Relaxed surfaces of Ni7Pt2 (C2/m)

Miller indices refer to the conventional cell with roughly a = 4.4 Å, b = 7.7 Å, c = 6.2 Å, beta = 89.5°. A slab's termination, or an adsorbate's site, needn't be the most stable one. Unless it was free, the lattice is the bulk crystal's, which may come from another functional.

A (001) slab (14 Ni and 4 Pt atoms, net moment 13.3 μB), relaxed in r2SCAN:
18
Lattice="4.4154 0 0 2.2077 3.8358 0 0 0 24.6032" pbc="T T F"
Pt 1.47 0 7.115
Ni 3.677 1.28 7.162
Ni 5.884 2.556 7.162
Ni 0.001 0 9.166
Ni 2.203 1.321 9.167
Ni 4.411 2.515 9.167
Pt 2.954 0 11.207
Ni 5.136 1.294 11.218
Ni 2.929 2.541 11.218
Pt 1.368 0 13.396
Ni 3.601 1.294 13.386
Ni 5.809 2.541 13.386
Ni 4.321 0 15.437
Ni 2.119 1.321 15.436
Ni 4.327 2.515 15.436
Ni 5.061 1.28 17.441
Ni 2.853 2.556 17.441
Pt 2.852 0 17.488

A (001) slab with O added as an adsorbate (42 Ni, 1 O and 12 Pt atoms, net moment 40 μB), relaxed in r2SCAN with the first 27 atoms held:
55
Lattice="6.623 3.8358 0 -6.623 3.8358 0 0 0 24.6032" pbc="T T F"
Ni -0.739 1.28 5.912
Ni -2.946 2.556 5.912
Ni 1.469 2.556 5.912
Pt -5.153 3.836 5.865
Pt -0.738 3.836 5.865
Pt 3.678 3.836 5.865
Ni -2.946 5.115 5.912
Ni 1.469 5.115 5.912
Ni -0.739 6.392 5.912
Ni -2.212 1.321 7.917
Ni 2.203 1.321 7.917
Ni -0.004 2.515 7.917
Ni -6.622 3.836 7.916
Ni -2.206 3.836 7.916
Ni 2.209 3.836 7.916
Ni -0.004 5.157 7.917
Ni -2.212 6.35 7.917
Ni 2.203 6.35 7.917
Ni 0.721 1.294 9.968
Ni -1.487 2.541 9.968
Ni 2.929 2.541 9.968
Pt -3.669 3.836 9.957
Pt 0.746 3.836 9.957
Pt 5.162 3.836 9.957
Ni -1.487 5.13 9.968
Ni 2.929 5.13 9.968
Ni 0.721 6.377 9.968
Ni -0.813 1.294 12.136
Ni -3.02 2.541 12.136
Ni 1.395 2.543 12.131
Ni -3.021 5.132 12.139
Ni 1.396 5.133 12.137
Ni -0.812 6.378 12.135
Pt -5.248 3.836 12.154
Pt -0.84 3.835 12.153
Pt 3.578 3.839 12.151
Ni 2.127 1.312 14.188
Ni -0.098 2.517 14.189
Ni 4.331 2.51 14.178
Ni -2.307 3.832 14.195
Ni 2.123 3.848 14.192
Ni 6.53 3.838 14.181
Ni -0.078 5.157 14.174
Ni 4.329 5.159 14.188
Ni 2.128 6.358 14.195
Ni 0.648 1.287 16.164
Ni 2.851 2.563 16.164
Pt 0.644 3.84 16.216
Pt 5.081 3.802 16.227
Ni -1.534 5.133 16.182
Ni 0.627 6.385 16.182
Ni -1.517 2.538 16.271
Pt -3.801 3.913 16.304
Ni 2.842 5.076 16.269
O -2.944 2.402 17.413

A (001) slab with O added as an adsorbate (42 Ni, 1 O and 12 Pt atoms, net moment 40.4 μB), relaxed in r2SCAN with the first 27 atoms held:
55
Lattice="6.623 3.8358 0 -6.623 3.8358 0 0 0 24.6032" pbc="T T F"
Ni -0.739 1.28 5.912
Ni -2.946 2.556 5.912
Ni 1.469 2.556 5.912
Pt -5.153 3.836 5.865
Pt -0.738 3.836 5.865
Pt 3.678 3.836 5.865
Ni -2.946 5.115 5.912
Ni 1.469 5.115 5.912
Ni -0.739 6.392 5.912
Ni -2.212 1.321 7.917
Ni 2.203 1.321 7.917
Ni -0.004 2.515 7.917
Ni -6.622 3.836 7.916
Ni -2.206 3.836 7.916
Ni 2.209 3.836 7.916
Ni -0.004 5.157 7.917
Ni -2.212 6.35 7.917
Ni 2.203 6.35 7.917
Ni 0.721 1.294 9.968
Ni -1.487 2.541 9.968
Ni 2.929 2.541 9.968
Pt -3.669 3.836 9.957
Pt 0.746 3.836 9.957
Pt 5.162 3.836 9.957
Ni -1.487 5.13 9.968
Ni 2.929 5.13 9.968
Ni 0.721 6.377 9.968
Ni -0.815 1.296 12.134
Ni -3.023 2.542 12.132
Ni 1.391 2.541 12.138
Pt 3.572 3.834 12.143
Ni -3.024 5.128 12.142
Ni 1.39 5.131 12.142
Ni -0.815 6.377 12.139
Pt -5.254 3.837 12.155
Pt -0.84 3.837 12.154
Ni 2.121 1.32 14.187
Ni -0.091 2.504 14.193
Ni 4.307 2.523 14.189
Ni -2.318 3.826 14.196
Ni 2.125 3.832 14.193
Ni 6.529 3.854 14.193
Ni -0.089 5.164 14.174
Ni 4.327 5.158 14.165
Ni 2.135 6.36 14.192
Ni -1.574 2.56 16.173
Pt 5.052 3.842 16.218
Pt 0.619 3.876 16.217
Ni -1.549 5.134 16.171
Ni 2.854 5.125 16.173
Ni 0.62 6.39 16.173
Ni 0.598 1.296 16.287
Ni 2.857 2.599 16.279
Pt -3.747 3.783 16.311
O 2.017 1.454 17.445
